Relaxed structures: Mo(110) on CaWO4(001) (scheelite structure)

The metal film is strained to fit the substrate, and the learned potential PET-MAD placed it. DFT then relaxed the substrate's upper half and the film's two nearest planes, with the rest of the film rigid.

The interface (12 Ca, 48 Mo, 48 O and 12 W atoms), relaxed in r2SCAN+rVV10:
120
Lattice="5.2165 0 0 0 15.6496 0 0 0 30.1194" pbc="T T F"
O 4.069 0.885 5.5
O 1.153 4.341 5.501
O 4.069 6.101 5.5
O 1.153 9.557 5.501
O 4.069 11.318 5.5
O 1.153 14.774 5.501
W 0.002 0.004 6.503
Ca 2.61 2.612 6.505
W 0.002 5.221 6.503
Ca 2.61 7.829 6.505
W 0.002 10.437 6.503
Ca 2.61 13.045 6.505
O 0.915 1.295 7.402
O 4.304 3.931 7.402
O 0.915 6.512 7.402
O 4.304 9.147 7.402
O 0.915 11.728 7.402
O 4.304 14.364 7.402
O 3.473 1.25 8.287
O 1.745 3.975 8.285
O 3.473 6.466 8.287
O 1.745 9.191 8.285
O 3.473 11.683 8.287
O 1.745 14.408 8.285
W 2.61 0.003 9.245
Ca 0.001 2.611 9.237
W 2.61 5.219 9.245
Ca 0.001 7.827 9.237
W 2.61 10.436 9.245
Ca 0.001 13.044 9.237
O 1.349 0.814 10.221
O 3.867 4.403 10.221
O 1.349 6.03 10.221
O 3.867 9.62 10.221
O 1.349 11.247 10.221
O 3.867 14.836 10.221
O 3.895 1.766 11.095
O 1.29 3.428 11.097
O 3.903 6.973 11.055
O 1.318 8.674 11.07
O 3.919 12.23 11.105
O 1.338 13.881 11.105
W 2.595 2.599 12.004
W 2.621 7.83 11.963
W 2.631 13.062 12.033
Ca 5.209 5.215 12.137
Ca 0.026 10.454 12.125
Ca 0.011 0.002 12.178
O 3.389 3.879 12.945
O 3.468 9.051 12.935
O 1.828 1.367 13.036
O 1.825 6.591 12.96
O 1.836 11.765 12.957
O 3.431 14.304 13.033
O 0.878 14.292 14.131
O 4.443 1.278 14.209
O 0.732 3.911 14.192
O 4.495 6.493 14.231
O 0.87 9.049 14.186
O 4.425 11.773 14.203
Ca 2.548 5.277 14.692
Ca 2.697 10.35 14.68
Ca 2.613 0.016 14.815
W 0.152 12.988 15.142
W 5.044 2.696 15.16
W 0.065 7.797 15.199
O 3.468 3.529 15.606
O 1.572 11.934 15.662
O 3.794 8.757 15.797
O 1.527 6.821 16.011
O 4.014 14.044 15.998
O 1.177 1.713 16.099
Mo 3.785 3.713 17.638
Mo 4.626 8.925 17.733
Mo 1.154 11.621 17.665
Mo 2.123 1.075 17.832
Mo 4.665 1.141 17.842
Mo 1.117 3.673 17.847
Mo 0.271 6.348 17.781
Mo 2.913 6.328 17.815
Mo 1.964 8.968 17.837
Mo 0.27 14.162 17.797
Mo 2.852 14.223 17.776
Mo 3.809 11.563 17.912
Mo 0.303 2.438 20.004
Mo 2.93 2.429 20.006
Mo 2.063 5.034 19.971
Mo 4.651 5.032 20.018
Mo 3.778 7.639 19.994
Mo 1.159 7.654 19.994
Mo 0.29 10.251 20.035
Mo 2.886 10.253 19.978
Mo 2.009 12.874 20.004
Mo 4.637 12.854 20.002
Mo 1.175 15.476 20.027
Mo 3.779 15.452 20.024
Mo 2.039 1.123 22.26
Mo 4.647 1.123 22.26
Mo 1.169 3.731 22.26
Mo 3.777 3.731 22.26
Mo 0.3 6.339 22.26
Mo 2.908 6.339 22.26
Mo 2.039 8.948 22.26
Mo 4.647 8.948 22.26
Mo 1.169 11.556 22.26
Mo 3.777 11.556 22.26
Mo 0.3 14.164 22.26
Mo 2.908 14.164 22.26
Mo 0.3 2.427 24.483
Mo 2.908 2.427 24.483
Mo 2.039 5.035 24.483
Mo 4.647 5.035 24.483
Mo 1.169 7.644 24.483
Mo 3.778 7.644 24.483
Mo 0.3 10.252 24.483
Mo 2.908 10.252 24.483
Mo 2.039 12.86 24.483
Mo 4.647 12.86 24.483
Mo 1.169 15.468 24.483
Mo 3.778 15.468 24.483

The substrate's slab alone (12 Ca, 48 O and 12 W atoms), relaxed in r2SCAN+rVV10:
72
Lattice="5.2165 0 0 0 15.6496 0 0 0 30.1194" pbc="T T F"
O 4.069 0.885 5.5
O 1.153 4.341 5.501
O 4.069 6.101 5.5
O 1.153 9.557 5.501
O 4.069 11.318 5.5
O 1.153 14.774 5.501
W 0.002 0.004 6.503
Ca 2.61 2.612 6.505
W 0.002 5.221 6.503
Ca 2.61 7.829 6.505
W 0.002 10.437 6.503
Ca 2.61 13.045 6.505
O 0.915 1.295 7.402
O 4.304 3.931 7.402
O 0.915 6.512 7.402
O 4.304 9.147 7.402
O 0.915 11.728 7.402
O 4.304 14.364 7.402
O 3.473 1.25 8.287
O 1.745 3.975 8.285
O 3.473 6.466 8.287
O 1.745 9.191 8.285
O 3.473 11.683 8.287
O 1.745 14.408 8.285
W 2.61 0.003 9.245
Ca 0.001 2.611 9.237
W 2.61 5.219 9.245
Ca 0.001 7.827 9.237
W 2.61 10.436 9.245
Ca 0.001 13.044 9.237
O 1.349 0.814 10.221
O 3.867 4.403 10.221
O 1.349 6.03 10.221
O 3.867 9.62 10.221
O 1.349 11.247 10.221
O 3.867 14.836 10.221
O 3.843 1.789 11.102
O 1.375 3.428 11.101
O 3.843 7.005 11.102
O 1.375 8.645 11.101
O 3.843 12.222 11.102
O 1.375 13.861 11.101
Ca 0.001 0.001 12.074
W 2.609 2.609 12.097
Ca 0.001 5.217 12.074
W 2.609 7.825 12.097
Ca 0.001 10.434 12.074
W 2.609 13.042 12.097
O 1.727 1.36 13.041
O 3.492 3.858 13.04
O 1.727 6.576 13.041
O 3.492 9.075 13.04
O 1.727 11.793 13.041
O 3.492 14.291 13.04
O 4.29 1.326 13.908
O 0.93 3.892 13.908
O 4.29 6.543 13.908
O 0.93 9.108 13.908
O 4.29 11.759 13.908
O 0.93 14.325 13.908
Ca 2.611 0 14.812
W 0.003 2.608 14.806
Ca 2.611 5.217 14.812
W 0.003 7.825 14.806
Ca 2.611 10.433 14.812
W 0.003 13.041 14.806
O 1.143 1.72 15.811
O 4.08 3.496 15.812
O 1.143 6.937 15.811
O 4.08 8.713 15.812
O 1.143 12.154 15.811
O 4.08 13.929 15.812

The strained film alone (48 Mo atoms), relaxed in r2SCAN+rVV10:
48
Lattice="5.2165 0 0 0 15.6496 0 0 0 30.1194" pbc="T T F"
Mo 1.886 0.639 18.054
Mo 4.494 0.639 18.054
Mo 1.016 3.247 18.054
Mo 3.624 3.247 18.054
Mo 0.147 5.856 18.054
Mo 2.755 5.856 18.054
Mo 1.886 8.464 18.054
Mo 4.494 8.464 18.054
Mo 1.016 11.072 18.054
Mo 3.624 11.072 18.054
Mo 0.147 13.68 18.054
Mo 2.755 13.68 18.054
Mo 0.15 1.947 20.229
Mo 2.758 1.947 20.229
Mo 1.889 4.555 20.229
Mo 4.497 4.555 20.229
Mo 1.019 7.163 20.229
Mo 3.628 7.163 20.229
Mo 0.15 9.772 20.229
Mo 2.758 9.772 20.229
Mo 1.889 12.38 20.229
Mo 4.497 12.38 20.229
Mo 1.019 14.988 20.229
Mo 3.628 14.988 20.229
Mo 1.887 0.641 22.496
Mo 4.495 0.641 22.496
Mo 1.017 3.249 22.496
Mo 3.625 3.249 22.496
Mo 0.148 5.857 22.496
Mo 2.756 5.857 22.496
Mo 1.887 8.466 22.496
Mo 4.495 8.466 22.496
Mo 1.017 11.074 22.496
Mo 3.625 11.074 22.496
Mo 0.148 13.682 22.496
Mo 2.756 13.682 22.496
Mo 0.148 1.945 24.719
Mo 2.756 1.945 24.719
Mo 1.887 4.553 24.719
Mo 4.495 4.553 24.719
Mo 1.017 7.162 24.719
Mo 3.625 7.162 24.719
Mo 0.148 9.77 24.719
Mo 2.756 9.77 24.719
Mo 1.887 12.378 24.719
Mo 4.495 12.378 24.719
Mo 1.017 14.986 24.719
Mo 3.625 14.986 24.719
